Relaxed surfaces of Th2CN (R-3m)

Miller indices refer to the conventional cell with roughly a = 3.7 Å, c = 18.2 Å. A slab's termination, or an adsorbate's site, needn't be the most stable one. Unless it was free, the lattice is the bulk crystal's, which may come from another functional.

A (10-14) slab (6 C, 6 N and 12 Th atoms), relaxed in r2SCAN+rVV10:
24
Lattice="3.7348 0 0 0 7.4297 0 0 0 28.7982" pbc="T T F"
Th 0 3.65 7.911
Th 0 7.385 7.891
C 1.867 1.79 8.026
N 1.867 5.542 8.059
N 0 7.372 10.177
C 0 3.668 10.303
Th 1.867 1.806 10.511
Th 1.867 5.533 10.493
N 1.867 1.849 13.089
Th 0 3.683 13.143
C 1.867 5.54 13.102
Th 0 7.419 13.126
C 0 0.012 15.697
Th 1.867 1.869 15.655
N 0 3.703 15.709
Th 1.867 5.563 15.672
Th 0 0.019 18.305
Th 0 3.746 18.288
C 1.867 1.884 18.495
N 1.867 5.61 18.621
N 0 0.011 20.739
C 0 3.762 20.772
Th 1.867 1.902 20.887
Th 1.867 5.597 20.907

A (10-17) slab (14 C, 14 N and 28 Th atoms), relaxed in r2SCAN+rVV10:
56
Lattice="7.4696 0 0 -1.8674 9.6726 0 0 0 29.7814" pbc="T T F"
N -0.004 5.172 8.291
Th 1.779 3.821 8.414
Th 5.692 3.82 8.414
C 0.008 2.157 9.036
C 3.72 2.071 9.088
Th 1.885 0.327 9.415
Th 5.586 0.323 9.421
N 1.898 8.401 10.012
N 5.554 8.366 10.028
Th -0.006 6.449 10.227
Th 3.737 6.506 10.381
C 1.884 4.639 10.727
C 5.584 4.635 10.729
Th 3.735 2.857 11.411
Th -0.002 2.836 11.462
N 1.862 0.964 11.648
N 5.607 0.987 11.672
Th 1.854 8.935 12.398
Th 5.614 8.937 12.398
C 3.736 7.103 12.741
C -0.001 7.118 12.842
Th 1.858 5.358 13.391
Th 5.61 5.355 13.393
N 0.002 3.631 13.923
N 3.733 3.613 13.916
Th 1.868 1.803 14.396
Th 5.601 1.8 14.393
C 3.74 0.012 14.882
C 5.597 9.661 14.9
Th 0 7.869 15.385
Th 3.736 7.872 15.389
N 1.865 6.041 15.859
N 5.604 6.06 15.865
Th 0.009 4.315 16.39
Th 3.727 4.318 16.388
C 1.869 2.554 16.939
C 5.601 2.57 17.041
Th 0.013 0.737 17.383
Th 3.723 0.735 17.384
N 0.006 8.709 18.134
N 3.73 8.686 18.11
Th 1.87 6.836 18.32
Th 5.602 6.816 18.37
C -0.016 5.033 19.055
C 3.753 5.037 19.053
Th 5.6 3.167 19.401
Th 1.873 3.224 19.554
N -0.03 1.271 19.769
N 3.783 1.307 19.753
Th -0.017 9.346 20.366
Th 3.751 9.35 20.36
C 1.86 7.516 20.745
C 5.617 7.601 20.694
Th 0.088 5.852 21.368
Th 3.645 5.853 21.367
N 1.871 4.5 21.491

A (20-25) slab (14 C, 14 N and 28 Th atoms), relaxed in r2SCAN+rVV10:
56
Lattice="7.4696 0 0 -1.8674 13.2466 0 0 0 25.9607" pbc="T T F"
N 0.001 8.868 8.263
Th 1.792 10.208 8.277
Th 5.694 10.215 8.279
C 0.021 11.904 8.752
C 3.718 12.018 8.804
Th -0.014 0.547 9.038
Th 3.763 0.523 9.039
N 5.657 2.237 9.497
N 1.8 2.335 9.519
Th 0.007 4.133 9.736
Th 3.722 4.128 9.747
C 1.885 5.833 10.222
C 5.58 5.841 10.227
Th -0.001 7.728 10.281
Th 3.735 7.665 10.405
N 1.904 9.576 10.532
N 5.572 9.583 10.527
Th 0.003 11.427 11.22
Th 3.739 11.378 11.168
C 0 0.046 11.412
C 3.739 0.033 11.397
Th 1.876 1.83 11.915
Th 5.593 1.839 11.915
N -0.003 3.676 12.014
N 3.734 3.668 12.012
Th 1.868 5.447 12.669
Th 5.599 5.447 12.666
C 3.732 7.301 12.86
C 0.003 7.261 13.1
Th 1.867 9.116 13.292
Th 5.606 9.116 13.295
N 0.001 10.894 13.949
N 3.737 10.886 13.947
Th 1.859 12.733 14.046
Th 5.611 12.724 14.046
C 5.602 1.27 14.549
C 1.863 1.283 14.564
Th 3.732 3.136 14.74
Th -0.004 3.185 14.793
N 1.831 4.986 15.429
N 5.633 4.98 15.434
Th -0.001 6.898 15.555
Th 3.735 6.835 15.679
C 1.85 8.73 15.739
C 5.624 8.722 15.733
Th 0.013 10.435 16.213
Th 3.728 10.43 16.225
N 1.935 12.227 16.442
N 5.547 12.326 16.463
Th 1.839 0.793 16.921
Th 5.616 0.77 16.923
C 0.017 2.545 17.156
C 3.714 2.658 17.208
Th 5.511 4.348 17.682
Th 1.943 4.355 17.683
N 3.734 5.695 17.698

A (21-37) slab (20 C, 20 N and 40 Th atoms), relaxed in r2SCAN+rVV10:
80
Lattice="8.3156 0 0 -3.4262 15.8963 0 0 0 26.6776" pbc="T T F"
Th 6.801 1.994 8.215
Th 0.777 9.968 8.208
N -1.392 10.519 8.325
Th 3.124 0.711 8.73
C 0.691 1.289 8.671
Th 5.62 8.704 8.678
C 3.14 9.216 8.717
N 5.986 0.042 9.085
N 0.065 7.923 9.143
Th 2.479 6.991 9.295
Th 4.918 14.927 9.319
C -0.823 14.472 9.613
C 5.047 6.385 9.708
Th -0.846 5.592 9.797
Th 1.613 13.55 9.809
Th -1.708 11.872 10.189
N 3.95 12.866 10.248
C 6.66 3.141 10.349
Th 4.144 4.012 10.336
N 1.582 4.899 10.27
C 0.794 11.15 10.422
Th 3.274 10.379 10.838
N 3.276 1.56 10.864
Th 0.835 2.428 10.877
N 5.727 9.517 10.937
Th 5.791 0.836 11.433
Th -0.071 8.763 11.462
C 2.434 7.886 11.626
C 4.88 15.837 11.608
N -0.849 6.331 12.007
Th 4.96 7.18 12.006
N 1.587 14.3 11.988
Th -0.926 15.111 12.018
Th 1.611 5.563 12.573
Th 4.065 13.517 12.567
C 4.139 4.752 12.68
C -1.737 12.716 12.713
Th 6.611 3.992 13.073
Th 0.734 11.961 13.054
N 3.239 11.172 13.316
N 0.811 3.227 13.361
Th 3.317 2.438 13.624
Th 5.755 10.407 13.605
C 5.788 1.683 13.964
C -0.088 9.647 13.998
Th -0.014 0.882 14.111
Th 2.44 8.836 14.104
N 2.464 0.1 14.69
Th -0.909 7.22 14.671
N 4.9 8.068 14.67
Th 1.551 15.184 14.659
C 1.617 6.513 15.052
C 4.061 14.459 15.07
Th 4.122 5.636 15.216
Th -1.74 13.563 15.245
N 6.64 4.882 15.74
Th 0.777 4.02 15.839
Th 3.216 11.972 15.801
N 0.775 12.839 15.814
C 3.257 3.25 16.256
Th -0.093 10.388 16.342
C 5.707 11.259 16.329
N 0.101 1.534 16.43
N 2.469 9.5 16.408
Th 5.759 2.527 16.489
Th 2.438 0.849 16.869
Th 4.897 8.807 16.88
C -0.996 8.014 16.97
C 1.448 15.824 17.064
Th 1.572 7.408 17.383
Th 4.022 15.368 17.358
N 3.986 6.476 17.534
N -1.936 14.358 17.592
Th 0.926 13.688 17.947
C 0.911 5.184 17.961
Th 6.747 5.696 18
C 3.359 13.111 18.007
N 5.443 3.88 18.353
Th 3.274 4.431 18.47
Th 5.565 12.405 18.463

A (01-12) slab (5 C, 5 N and 10 Th atoms), relaxed in r2SCAN+rVV10:
20
Lattice="3.7348 0 0 0 6.4228 0 0 0 30.8589" pbc="T T F"
Th 0 3.712 8.145
C 1.867 4.754 9.226
N 0 2.214 9.732
Th 0 6.298 10.719
Th 1.867 3.041 11.11
N 1.867 0.792 12.157
C 0 4.375 12.352
Th 1.867 5.351 13.883
Th 0 2.06 14.017
C 1.867 3.165 15.429
N 0 6.377 15.429
Th 0 4.27 16.842
Th 1.867 0.979 16.976
C 0 1.955 18.507
N 1.867 5.539 18.701
Th 1.867 3.289 19.748
Th 0 0.033 20.14
N 0 4.116 21.127
C 1.867 1.576 21.633
Th 0 2.618 22.713

A (10-17) slab (7 C, 7 N and 14 Th atoms), relaxed in r2SCAN+rVV10 with the first 10 atoms held:
28
Lattice="3.7348 0 0 -1.8674 9.6726 0 0 0 29.2819" pbc="T T F"
Th 1.867 8.941 12.356
C 0 7.149 12.868
Th 1.867 5.357 13.38
N 0 3.575 13.879
Th 1.867 1.792 14.379
C 0 0 14.891
Th 0 7.88 15.403
N 1.867 6.098 15.902
Th 0 4.316 16.402
C 1.867 2.524 16.914
Th 1.867 3.902 8.335
N 0 5.189 8.325
C 0 2.015 9.081
Th 1.867 0.347 9.359
N 1.867 8.399 10.024
Th 0 6.447 10.22
C 1.867 4.654 10.828
Th 0 2.844 11.379
N 1.867 0.998 11.649
Th 0 0.728 17.365
N 0 8.685 18.131
Th 1.867 6.811 18.344
C 0 5.05 19.094
Th 1.867 3.153 19.398
N 0 1.328 19.753
Th 0 9.356 20.343
C 1.867 7.48 20.797
Th 0 5.939 21.322

A (11-26) slab (7 C, 7 N and 14 Th atoms), relaxed in r2SCAN+rVV10:
28
Lattice="6.4688 0 0 2.1563 7.11 0 0 0 26.7515" pbc="T T F"
Th 6.881 3.718 7.98
N 1.227 1.841 8.893
C 2.196 4.847 8.877
Th 4.185 6.475 9.401
Th 3.346 2.78 9.546
C 5.533 4.203 9.92
N 3.932 0.482 10.36
Th 6.491 1.908 11.046
Th 7.508 5.525 10.972
N 3.259 6.735 11.548
C 2.208 3.169 11.731
Th 3.217 0.883 12.642
Th 4.317 4.457 12.626
C 5.391 2.205 13.376
N 6.469 5.76 13.376
Th 1.096 3.528 14.109
Th 2.152 7.063 14.126
C 2.104 1.242 15.02
N 3.209 4.786 15.203
Th 4.29 2.503 15.706
Th 5.429 5.996 15.779
N 6.85 3.929 16.392
C 5.248 0.208 16.831
Th 0.967 1.631 17.206
Th 2.284 5.045 17.351
N 3.085 2.57 17.859
C 4.273 6.673 17.874
Th 3.9 0.693 18.771

A (1 0 -1 10) slab (7 C, 7 N and 14 Th atoms), relaxed in r2SCAN+rVV10:
28
Lattice="3.7348 0 0 0 12.3629 0 0 0 26.7138" pbc="T T F"
Th 0 6.446 8.033
C 1.867 5.039 8.782
N 0 10.844 9.129
Th 1.867 9.576 9.307
Th 0 3.297 9.546
C 0 7.626 10.089
N 1.867 1.865 10.404
Th 0 12.337 10.823
Th 1.867 6.112 11.117
N 0 4.31 11.637
C 1.867 10.618 11.68
Th 0 8.919 12.522
Th 1.867 2.765 12.672
C 0 1.08 13.357
N 1.867 7.262 13.357
Th 1.867 11.758 14.042
Th 0 5.605 14.191
C 1.867 3.905 15.034
N 0 10.214 15.077
Th 1.867 8.412 15.596
Th 0 2.187 15.89
N 1.867 0.295 16.31
C 0 6.897 16.625
Th 0 11.226 17.168
Th 1.867 4.948 17.407
N 0 3.679 17.584
C 1.867 9.484 17.931
Th 0 8.077 18.68

A (10-11) slab (10 C, 10 N and 20 Th atoms), relaxed in r2SCAN+rVV10:
40
Lattice="3.7348 0 0 0 12.2907 0 0 0 31.5413" pbc="T T F"
N 0 9.331 8.431
Th 1.867 10.587 8.64
Th 0 4.516 8.789
C 1.867 5.843 9.5
C 0 12.274 9.697
Th 0 7.8 10.113
Th 1.867 1.553 10.239
N 0 3.412 10.783
N 1.867 9.452 10.876
Th 0 11.113 11.843
Th 1.867 4.981 11.894
C 1.867 0.596 12.541
C 0 6.719 12.572
Th 0 2.26 13.411
Th 1.867 8.358 13.369
N 0 10.062 14.172
N 1.867 3.895 14.261
Th 0 5.587 15.008
Th 1.867 11.738 14.983
C 0 1.135 15.771
C 1.867 7.28 15.771
Th 0 8.973 16.534
Th 1.867 2.823 16.559
N 1.867 10.666 17.28
N 0 4.499 17.37
Th 0 0.01 18.13
Th 1.867 6.203 18.172
C 1.867 1.673 19
C 0 7.842 18.969
Th 1.867 9.579 19.647
Th 0 3.448 19.699
N 1.867 5.109 20.665
N 0 11.148 20.759
Th 1.867 0.717 21.303
Th 0 6.76 21.428
C 0 2.287 21.845
C 1.867 8.718 22.041
Th 0 10.044 22.753
Th 1.867 3.974 22.901
N 0 5.23 23.11

A (1 1 -2 12) slab (9 C, 9 N and 18 Th atoms), relaxed in r2SCAN+rVV10:
36
Lattice="6.4688 0 0 2.1563 9.6124 0 0 0 25.0352" pbc="T T F"
Th 6.459 3.058 7.943
Th 4.466 7.657 7.933
N 1.381 0.172 8.184
C 5.559 5.297 8.177
Th 3.13 1.391 9.03
C 1.887 3.716 9.122
N 6.223 8.448 9.115
Th 7.523 6.181 9.156
N 3.368 7.189 9.909
C 5.411 2.377 10.003
Th 8.602 9.544 10.078
Th 4.252 4.752 10.198
C 2.166 0.916 11.212
N 6.502 5.763 11.227
Th 1.056 3.309 11.434
Th 5.4 8.108 11.422
Th 4.306 1.868 12.492
N 3.234 4.261 12.518
Th 2.163 6.653 12.543
C 7.547 9.067 12.518
Th 1.069 0.414 13.613
Th 5.413 5.212 13.601
N 6.436 2.759 13.808
C 4.302 7.605 13.824
Th 2.217 3.769 14.837
C 7.527 6.145 15.032
Th 6.492 8.59 14.957
N 3.101 1.332 15.127
N 0.246 0.074 15.92
Th 5.414 2.34 15.879
C 4.582 4.805 15.913
Th 3.339 7.13 16.005
C 0.91 3.225 16.859
N 5.088 8.349 16.851
Th 2.003 0.864 17.102
Th 6.479 5.464 17.093

A (1 1 -2 18) slab (12 C, 12 N and 24 Th atoms), relaxed in r2SCAN+rVV10:
48
Lattice="6.4688 0 0 2.1563 12.7335 0 0 0 26.2811" pbc="T T F"
Th 6.444 2.491 7.978
C 5.544 4.557 8.656
Th 3.26 0.512 8.765
Th 4.434 6.867 8.826
N 6.485 11.295 8.77
C 1.866 2.872 9.27
N 3.454 8.951 9.457
Th 2.131 11.457 9.487
C 5.344 1.338 9.846
Th 1.032 5.227 9.841
N 6.173 7.406 10.134
Th 5.429 9.935 10.351
Th 4.234 3.615 10.572
N 3.367 6.045 10.69
C 4.309 12.354 10.798
Th 2.195 8.294 11.343
Th 1.039 1.936 11.434
C 7.67 10.677 11.634
N 6.462 4.362 11.796
Th 4.322 0.335 12.273
Th 5.372 6.653 12.362
N 3.207 2.655 12.688
C 4.305 9.044 12.672
Th 3.273 11.426 13.039
Th 2.118 5.001 13.242
N 6.497 1.039 13.593
C 7.555 7.384 13.609
Th 6.487 9.775 13.92
Th 5.381 3.36 14.008
N 5.397 12.066 14.485
C 4.189 5.751 14.647
Th 2.196 1.758 14.847
Th 3.195 8.134 14.938
C 1.082 4.073 15.483
N 2.024 10.383 15.591
Th 5.469 0.079 15.709
Th 6.43 6.492 15.93
N 5.686 9.022 16.147
C 4.359 2.356 16.435
Th 4.359 11.201 16.44
Th 3.26 4.97 16.794
N 1.937 7.477 16.824
C 1.368 0.822 17.011
Th 6.443 3.182 17.516
N 5.374 5.132 17.511
Th 7.425 9.56 17.455
C 6.316 11.871 17.625
Th 3.259 1.203 18.303

A (21-37) slab (10 C, 10 N and 20 Th atoms), relaxed in r2SCAN+rVV10 with the first 16 atoms held:
40
Lattice="8.3156 0 0 -2.4447 7.9481 0 0 0 26.4045" pbc="T T F"
N 5.835 2.71 11.127
Th 5.859 5.325 11.4
C 0 0 11.68
Th 0.012 2.624 11.96
N 0.036 5.239 12.233
Th 0.059 7.853 12.506
C 2.516 2.529 12.786
Th 2.528 5.152 13.066
N 2.552 7.767 13.339
Th 5.02 2.434 13.612
C 5.032 5.058 13.892
Th 5.044 7.681 14.172
N 7.513 2.348 14.445
Th -0.779 4.963 14.718
C -0.767 7.587 14.997
Th 1.689 2.262 15.277
Th 4.385 5.772 8.209
N 4.544 3.535 8.372
C 6.867 0.314 8.722
Th 6.645 2.811 8.681
N -1.746 5.737 9.083
Th 0.878 0.316 9.269
C 0.69 2.972 9.64
Th 0.76 5.502 9.834
Th 3.316 2.832 10.22
N 0.685 7.926 10.207
C 3.285 5.449 10.428
Th 5.752 0.086 10.87
N 1.698 4.905 15.83
Th 1.804 7.501 15.829
C 4.193 2.14 16.346
Th 4.278 4.775 16.325
N 4.337 7.53 16.466
Th 6.774 2.083 16.847
C -1.418 4.651 17.101
Th -1.699 7.276 17.387
N 1.029 1.881 17.643
Th 0.804 4.781 17.97
C 0.647 7.285 18.026
Th 3.142 1.658 18.488
